Relaxed structures from a DFT study of CH2C(CH2)NH2 adsorbed on Mo/N-terminated β-Mo2N(001)

They can include metastable forms and reference structures, such as a clean host or a free molecule. Learned potentials proposed many of the starting structures, and made any amorphous part.

A slab (C3H6Mo72N37), relaxed in rev-vdW-DF2 with the first 72 atoms held:
118
Lattice="12.0037 0 0 -3.0009 9.0027 0 0 0 25" pbc="T T F"
Mo 1.511 1.5 6
Mo 7.512 1.5 6
Mo -1.49 4.501 6
Mo 4.511 4.501 6
Mo 1.51 7.502 6
Mo 7.512 7.502 6
N 0.01 0 6.094
N 6.012 0 6.094
N 3.011 3.001 6.094
N 9.013 3.001 6.094
N 0.01 6.002 6.094
N 6.012 6.002 6.094
Mo 4.511 1.5 6.189
Mo 10.513 1.5 6.189
Mo 1.511 4.501 6.189
Mo 7.512 4.501 6.189
Mo -1.49 7.502 6.189
Mo 4.511 7.502 6.189
Mo 3.011 0 7.997
Mo 9.013 0 7.997
Mo 0.01 3.001 7.997
Mo 6.012 3.001 7.997
Mo 3.011 6.002 7.997
Mo 9.013 6.002 7.997
N 1.511 1.5 8.091
N 7.512 1.5 8.091
N -1.49 4.501 8.091
N 4.511 4.501 8.091
N 1.51 7.502 8.091
N 7.512 7.502 8.091
Mo 0.01 0 8.185
Mo 6.012 0 8.185
Mo 3.011 3.001 8.185
Mo 9.013 3.001 8.185
Mo 0.01 6.002 8.185
Mo 6.012 6.002 8.185
Mo 4.511 1.5 9.993
Mo 10.513 1.5 9.993
Mo 1.511 4.501 9.993
Mo 7.512 4.501 9.993
Mo -1.49 7.502 9.993
Mo 4.511 7.502 9.993
N 3.011 0 10.088
N 9.013 0 10.088
N 0.01 3.001 10.088
N 6.012 3.001 10.088
N 3.011 6.002 10.088
N 9.013 6.002 10.088
Mo 1.511 1.5 10.182
Mo 7.512 1.5 10.182
Mo -1.49 4.501 10.182
Mo 4.511 4.501 10.182
Mo 1.51 7.502 10.182
Mo 7.512 7.502 10.182
Mo 0.01 0 11.99
Mo 6.012 0 11.99
Mo 3.011 3.001 11.99
Mo 9.013 3.001 11.99
Mo 0.01 6.002 11.99
Mo 6.012 6.002 11.99
N 4.511 1.5 12.084
N 10.513 1.5 12.084
N 1.511 4.501 12.084
N 7.512 4.501 12.084
N -1.49 7.502 12.084
N 4.511 7.502 12.084
Mo 3.011 0 12.178
Mo 9.013 0 12.178
Mo 0.01 3.001 12.178
Mo 6.012 3.001 12.178
Mo 3.011 6.002 12.178
Mo 9.013 6.002 12.178
N 6.016 5.99 14.018
N 6.008 0.008 14.064
N 3.001 3.012 14.063
N 9.014 2.993 14.061
N 0.008 6.001 14.055
Mo 1.514 7.509 14.136
Mo 7.501 7.476 14.136
N -2.997 8.998 14.055
Mo 1.495 1.514 14.161
Mo 7.484 1.504 14.181
Mo -1.486 4.491 14.159
Mo 4.529 4.521 14.166
Mo 4.51 7.478 14.241
Mo 4.524 1.52 14.258
Mo 10.534 1.51 14.262
Mo 1.479 4.483 14.255
Mo 7.503 4.49 14.275
Mo -1.498 7.496 14.255
Mo 2.996 0.019 15.972
Mo 0.008 3.003 15.98
Mo 6.007 2.974 16.006
Mo 9.031 6.006 15.977
Mo 3.047 6.068 16.014
Mo 6.007 8.979 15.994
Mo 0.073 0.021 16.051
Mo 3.008 2.976 16.056
Mo 9.013 3.027 16.051
Mo -0.046 5.983 16.051
Mo 5.951 6.048 16.148
Mo 3.052 8.896 16.098
N 1.414 7.504 16.243
N 7.581 7.497 16.244
N 7.508 1.512 16.318
N 4.499 4.473 16.29
N 1.508 1.527 16.356
N 10.506 4.475 16.352
C 3.732 7.457 17.835
C 5.176 7.352 18.077
H 3.188 6.524 18.164
N 5.846 8.631 18.175
C 5.885 6.166 18.421
H 3.224 8.263 18.422
H 8.265 0.351 18.614
H 6.751 8.571 18.649
H 5.293 5.318 18.772
H 6.863 6.275 18.895

A slab (C3H6Mo72N37), relaxed in rev-vdW-DF2 with the first 72 atoms held:
118
Lattice="12.0037 0 0 -3.0009 9.0027 0 0 0 25" pbc="T T F"
Mo 1.511 1.5 6
Mo 7.512 1.5 6
Mo -1.49 4.501 6
Mo 4.511 4.501 6
Mo 1.51 7.502 6
Mo 7.512 7.502 6
N 0.01 0 6.094
N 6.012 0 6.094
N 3.011 3.001 6.094
N 9.013 3.001 6.094
N 0.01 6.002 6.094
N 6.012 6.002 6.094
Mo 4.511 1.5 6.188
Mo 10.513 1.5 6.188
Mo 1.511 4.501 6.188
Mo 7.512 4.501 6.188
Mo -1.49 7.502 6.188
Mo 4.511 7.502 6.188
Mo 3.011 0 7.997
Mo 9.013 0 7.997
Mo 0.01 3.001 7.997
Mo 6.012 3.001 7.997
Mo 3.011 6.002 7.997
Mo 9.013 6.002 7.997
N 1.511 1.5 8.091
N 7.512 1.5 8.091
N -1.49 4.501 8.091
N 4.511 4.501 8.091
N 1.51 7.502 8.091
N 7.512 7.502 8.091
Mo 0.01 0 8.185
Mo 6.012 0 8.185
Mo 3.011 3.001 8.185
Mo 9.013 3.001 8.185
Mo 0.01 6.002 8.185
Mo 6.012 6.002 8.185
Mo 4.511 1.5 9.993
Mo 10.513 1.5 9.993
Mo 1.511 4.501 9.993
Mo 7.512 4.501 9.993
Mo -1.49 7.502 9.993
Mo 4.511 7.502 9.993
N 3.011 0 10.088
N 9.013 0 10.088
N 0.01 3.001 10.088
N 6.012 3.001 10.088
N 3.011 6.002 10.088
N 9.013 6.002 10.088
Mo 1.511 1.5 10.182
Mo 7.512 1.5 10.182
Mo -1.49 4.501 10.182
Mo 4.511 4.501 10.182
Mo 1.51 7.502 10.182
Mo 7.512 7.502 10.182
Mo 0.01 0 11.99
Mo 6.012 0 11.99
Mo 3.011 3.001 11.99
Mo 9.013 3.001 11.99
Mo 0.01 6.002 11.99
Mo 6.012 6.002 11.99
N 4.511 1.5 12.084
N 10.513 1.5 12.084
N 1.511 4.501 12.084
N 7.512 4.501 12.084
N -1.49 7.502 12.084
N 4.511 7.502 12.084
Mo 3.011 0 12.178
Mo 9.013 0 12.178
Mo 0.01 3.001 12.178
Mo 6.012 3.001 12.178
Mo 3.011 6.002 12.178
Mo 9.013 6.002 12.178
N 6.009 0.004 14.009
N 3.008 3.003 14.062
N 9.021 2.986 14.066
N 0.016 6 14.059
N 6.014 5.99 14.051
Mo 1.529 7.509 14.142
Mo 7.513 7.489 14.132
N -2.99 9 14.055
Mo 1.505 1.509 14.158
Mo 7.507 1.479 14.171
Mo -1.478 4.486 14.166
Mo 4.531 4.505 14.169
Mo 4.514 7.53 14.245
Mo 4.529 1.508 14.271
Mo 10.536 1.511 14.261
Mo 1.493 4.49 14.261
Mo 7.505 4.49 14.258
Mo -1.491 7.499 14.256
Mo 0.011 2.996 15.979
Mo 6.008 3.012 16.003
Mo 9.025 5.984 15.975
Mo 5.976 8.928 16.013
Mo -0.022 8.999 15.975
Mo 0.066 0.024 16.054
Mo 3.019 2.974 16.053
Mo 9.014 3.031 16.061
Mo -0.044 5.986 16.053
Mo 3.026 6.037 16.073
Mo 5.963 6.099 16.095
Mo 3.034 8.99 16.097
N 7.606 7.497 16.235
N 7.523 1.521 16.306
N 4.529 4.479 16.298
N 1.436 7.519 16.252
N 1.516 1.534 16.356
N -1.485 4.478 16.36
C 5.305 7.369 17.881
C 3.856 7.32 18.098
H 5.757 8.379 18.13
N 3.205 8.602 18.267
C 3.117 6.134 18.351
H 5.876 6.66 18.517
H 6.8 0.283 18.748
H 3.688 5.252 18.652
H 2.302 8.525 18.742
H 2.14 6.237 18.833

A slab (C3H6Mo72N37), relaxed in rev-vdW-DF2 with the first 72 atoms held:
118
Lattice="12.0037 0 0 -3.0009 9.0027 0 0 0 25" pbc="T T F"
Mo 1.511 1.5 6
Mo 7.512 1.5 6
Mo -1.49 4.501 6
Mo 4.511 4.501 6
Mo 1.51 7.502 6
Mo 7.512 7.502 6
N 0.01 0 6.094
N 6.012 0 6.094
N 3.011 3.001 6.094
N 9.013 3.001 6.094
N 0.01 6.002 6.094
N 6.012 6.002 6.094
Mo 4.511 1.5 6.189
Mo 10.513 1.5 6.189
Mo 1.511 4.501 6.189
Mo 7.512 4.501 6.189
Mo -1.49 7.502 6.189
Mo 4.511 7.502 6.189
Mo 3.011 0 7.997
Mo 9.013 0 7.997
Mo 0.01 3.001 7.997
Mo 6.012 3.001 7.997
Mo 3.011 6.002 7.997
Mo 9.013 6.002 7.997
N 1.511 1.5 8.091
N 7.512 1.5 8.091
N -1.49 4.501 8.091
N 4.511 4.501 8.091
N 1.51 7.502 8.091
N 7.512 7.502 8.091
Mo 0.01 0 8.185
Mo 6.012 0 8.185
Mo 3.011 3.001 8.185
Mo 9.013 3.001 8.185
Mo 0.01 6.002 8.185
Mo 6.012 6.002 8.185
Mo 4.511 1.5 9.993
Mo 10.513 1.5 9.993
Mo 1.511 4.501 9.993
Mo 7.512 4.501 9.993
Mo -1.49 7.502 9.993
Mo 4.511 7.502 9.993
N 3.011 0 10.088
N 9.013 0 10.088
N 0.01 3.001 10.088
N 6.012 3.001 10.088
N 3.011 6.002 10.088
N 9.013 6.002 10.088
Mo 1.511 1.5 10.182
Mo 7.512 1.5 10.182
Mo -1.49 4.501 10.182
Mo 4.511 4.501 10.182
Mo 1.51 7.502 10.182
Mo 7.512 7.502 10.182
Mo 0.01 0 11.99
Mo 6.012 0 11.99
Mo 3.011 3.001 11.99
Mo 9.013 3.001 11.99
Mo 0.01 6.002 11.99
Mo 6.012 6.002 11.99
N 4.511 1.5 12.084
N 10.513 1.5 12.084
N 1.511 4.501 12.084
N 7.512 4.501 12.084
N -1.49 7.502 12.084
N 4.511 7.502 12.084
Mo 3.011 0 12.178
Mo 9.013 0 12.178
Mo 0.01 3.001 12.178
Mo 6.012 3.001 12.178
Mo 3.011 6.002 12.178
Mo 9.013 6.002 12.178
N 9.017 2.996 14.02
N 6.002 6.006 14.014
N 0.009 0.001 14.063
N 6.012 0.005 14.06
Mo 7.523 1.511 14.145
N 3.013 3.001 14.059
N 0.013 5.997 14.066
Mo 7.484 7.495 14.146
Mo 1.507 1.5 14.165
Mo 4.531 4.519 14.158
Mo 10.505 4.474 14.161
Mo 1.508 7.509 14.163
Mo 4.487 1.48 14.256
Mo 10.491 1.503 14.281
Mo 1.514 4.504 14.261
Mo 7.519 4.516 14.26
Mo -1.478 7.509 14.261
Mo 4.537 7.492 14.281
Mo 9.064 6.055 15.941
Mo 3.005 0.001 15.976
Mo 0.013 3.018 15.986
Mo 6.007 2.984 16.037
Mo 3.006 5.987 15.985
Mo 2.994 8.948 16.049
Mo 6.017 8.994 15.987
Mo 0.014 0.028 16.058
Mo 2.969 2.982 16.051
Mo 8.944 3.07 16.103
Mo 6.112 5.919 16.147
Mo 0.039 6.013 16.064
N 7.522 1.449 16.26
N 1.503 1.494 16.347
N -1.482 4.512 16.304
N 4.468 4.511 16.275
N 7.53 7.51 16.278
N 1.497 7.506 16.351
N 8.345 3.508 18.241
C 6.945 3.931 18.225
C 6.657 5.363 18.271
C 5.972 2.918 18.351
H 8.946 4.243 18.633
H 7.512 5.974 18.603
H 6.29 1.924 18.674
H 4.984 3.225 18.695
H 8.452 2.664 18.814
H 5.772 5.577 18.888

A slab (C3H6Mo72N37), relaxed in rev-vdW-DF2 with the first 72 atoms held:
118
Lattice="12.0037 0 0 -3.0009 9.0027 0 0 0 25" pbc="T T F"
Mo 1.511 1.5 6
Mo 7.512 1.5 6
Mo -1.49 4.501 6
Mo 4.511 4.501 6
Mo 1.51 7.502 6
Mo 7.512 7.502 6
N 0.01 0 6.094
N 6.012 0 6.094
N 3.011 3.001 6.094
N 9.013 3.001 6.094
N 0.01 6.002 6.094
N 6.012 6.002 6.094
Mo 4.511 1.5 6.188
Mo 10.513 1.5 6.188
Mo 1.511 4.501 6.188
Mo 7.512 4.501 6.188
Mo -1.49 7.502 6.188
Mo 4.511 7.502 6.188
Mo 3.011 0 7.997
Mo 9.013 0 7.997
Mo 0.01 3.001 7.997
Mo 6.012 3.001 7.997
Mo 3.011 6.002 7.997
Mo 9.013 6.002 7.997
N 1.511 1.5 8.091
N 7.512 1.5 8.091
N -1.49 4.501 8.091
N 4.511 4.501 8.091
N 1.51 7.502 8.091
N 7.512 7.502 8.091
Mo 0.01 0 8.185
Mo 6.012 0 8.185
Mo 3.011 3.001 8.185
Mo 9.013 3.001 8.185
Mo 0.01 6.002 8.185
Mo 6.012 6.002 8.185
Mo 4.511 1.5 9.993
Mo 10.513 1.5 9.993
Mo 1.511 4.501 9.993
Mo 7.512 4.501 9.993
Mo -1.49 7.502 9.993
Mo 4.511 7.502 9.993
N 3.011 0 10.088
N 9.013 0 10.088
N 0.01 3.001 10.088
N 6.012 3.001 10.088
N 3.011 6.002 10.088
N 9.013 6.002 10.088
Mo 1.511 1.5 10.182
Mo 7.512 1.5 10.182
Mo -1.49 4.501 10.182
Mo 4.511 4.501 10.182
Mo 1.51 7.502 10.182
Mo 7.512 7.502 10.182
Mo 0.01 0 11.99
Mo 6.012 0 11.99
Mo 3.011 3.001 11.99
Mo 9.013 3.001 11.99
Mo 0.01 6.002 11.99
Mo 6.012 6.002 11.99
N 4.511 1.5 12.084
N 10.513 1.5 12.084
N 1.511 4.501 12.084
N 7.512 4.501 12.084
N -1.49 7.502 12.084
N 4.511 7.502 12.084
Mo 3.011 0 12.178
Mo 9.013 0 12.178
Mo 0.01 3.001 12.178
Mo 6.012 3.001 12.178
Mo 3.011 6.002 12.178
Mo 9.013 6.002 12.178
N 0.008 0.006 14.02
N 0.014 5.999 14.02
N 3.008 2.997 14.062
N 9.014 2.999 14.064
Mo -1.468 4.513 14.148
N 6.009 6.004 14.061
Mo 7.527 7.526 14.146
N 3.008 9.001 14.06
Mo 1.489 1.491 14.162
Mo 7.514 1.503 14.164
Mo 4.513 4.495 14.16
Mo 1.491 7.482 14.16
Mo 4.535 1.52 14.256
Mo 10.54 1.494 14.283
Mo 1.482 4.507 14.283
Mo 7.506 4.498 14.261
Mo -1.505 7.489 14.267
Mo 4.511 7.503 14.257
Mo 8.963 5.953 15.949
Mo 3.033 0.025 15.989
Mo 0.008 3.006 15.991
Mo 6.01 2.995 15.978
Mo 3.019 6.016 15.98
Mo 6.008 8.983 15.979
Mo 6.064 0.023 16.053
Mo 9.007 2.967 16.057
Mo 3.027 3.057 16.052
Mo 5.977 5.988 16.057
Mo -0.08 6.075 16.14
Mo -2.916 8.914 16.138
N 1.506 1.541 16.284
N 7.522 1.508 16.349
N 4.523 4.497 16.347
N 10.495 4.491 16.279
N 1.552 7.499 16.279
N 7.493 7.491 16.274
N -0.064 8.926 18.244
C -0.588 6.561 18.34
C -1.061 7.916 18.296
C -2.423 8.374 18.331
H 2.642 0.834 18.605
H 0.849 8.643 18.607
H -1.335 5.839 18.692
H 8.866 7.617 18.674
H 0.447 0.332 18.846
H 0.379 6.444 18.846

A slab (C3H6Mo72N37), relaxed in rev-vdW-DF2 with the first 72 atoms held:
118
Lattice="12.0037 0 0 -3.0009 9.0027 0 0 0 25" pbc="T T F"
Mo 1.511 1.5 6
Mo 7.512 1.5 6
Mo -1.49 4.501 6
Mo 4.511 4.501 6
Mo 1.51 7.502 6
Mo 7.512 7.502 6
N 0.01 0 6.094
N 6.012 0 6.094
N 3.011 3.001 6.094
N 9.013 3.001 6.094
N 0.01 6.002 6.094
N 6.012 6.002 6.094
Mo 4.511 1.5 6.188
Mo 10.513 1.5 6.188
Mo 1.511 4.501 6.188
Mo 7.512 4.501 6.188
Mo -1.49 7.502 6.188
Mo 4.511 7.502 6.188
Mo 3.011 0 7.997
Mo 9.013 0 7.997
Mo 0.01 3.001 7.997
Mo 6.012 3.001 7.997
Mo 3.011 6.002 7.997
Mo 9.013 6.002 7.997
N 1.511 1.5 8.091
N 7.512 1.5 8.091
N -1.49 4.501 8.091
N 4.511 4.501 8.091
N 1.51 7.502 8.091
N 7.512 7.502 8.091
Mo 0.01 0 8.185
Mo 6.012 0 8.185
Mo 3.011 3.001 8.185
Mo 9.013 3.001 8.185
Mo 0.01 6.002 8.185
Mo 6.012 6.002 8.185
Mo 4.511 1.5 9.993
Mo 10.513 1.5 9.993
Mo 1.511 4.501 9.993
Mo 7.512 4.501 9.993
Mo -1.49 7.502 9.993
Mo 4.511 7.502 9.993
N 3.011 0 10.088
N 9.013 0 10.088
N 0.01 3.001 10.088
N 6.012 3.001 10.088
N 3.011 6.002 10.088
N 9.013 6.002 10.088
Mo 1.511 1.5 10.182
Mo 7.512 1.5 10.182
Mo -1.49 4.501 10.182
Mo 4.511 4.501 10.182
Mo 1.51 7.502 10.182
Mo 7.512 7.502 10.182
Mo 0.01 0 11.99
Mo 6.012 0 11.99
Mo 3.011 3.001 11.99
Mo 9.013 3.001 11.99
Mo 0.01 6.002 11.99
Mo 6.012 6.002 11.99
N 4.511 1.5 12.084
N 10.513 1.5 12.084
N 1.511 4.501 12.084
N 7.512 4.501 12.084
N -1.49 7.502 12.084
N 4.511 7.502 12.084
Mo 3.011 0 12.178
Mo 9.013 0 12.178
Mo 0.01 3.001 12.178
Mo 6.012 3.001 12.178
Mo 3.011 6.002 12.178
Mo 9.013 6.002 12.178
N 0.01 5.999 14.014
N 0.015 0 14.052
N 3.016 2.994 14.064
N 9.006 3.007 14.062
Mo -1.474 4.516 14.145
N 6.009 6 14.058
Mo 1.506 7.478 14.143
Mo 7.518 7.486 14.147
N 3.008 9 14.059
Mo 1.522 1.493 14.172
Mo 7.505 1.506 14.16
Mo 4.517 4.491 14.163
Mo 4.519 1.504 14.267
Mo 10.518 1.522 14.258
Mo 1.509 4.495 14.267
Mo 7.487 4.486 14.256
Mo -1.509 7.488 14.265
Mo 4.494 7.493 14.264
Mo 9.005 0.015 15.978
Mo 11.937 0.051 16.038
Mo 0.009 2.994 15.991
Mo 6.015 3.003 15.984
Mo 3.029 5.992 15.982
Mo -0.037 8.933 16.016
Mo 6.045 0.026 16.057
Mo 3.002 3.017 16.055
Mo 9.002 2.988 16.058
Mo 0.002 6.01 16.126
Mo 5.986 6.016 16.052
Mo 9.087 6.096 16.062
N 1.5 1.5 16.323
N 4.518 4.488 16.344
N 10.509 4.466 16.27
N 1.569 7.497 16.254
N 7.468 7.52 16.287
N 7.512 1.517 16.351
C 9.703 6.734 18.147
C -0.843 6.969 18.171
N -0.386 8.361 18.176
C 0.116 5.965 18.431
H 9.128 7.616 18.485
H -1.08 8.979 18.613
H 0.495 8.449 18.694
H -0.244 5.004 18.799
H 9.427 5.876 18.782
H 1.111 6.256 18.777
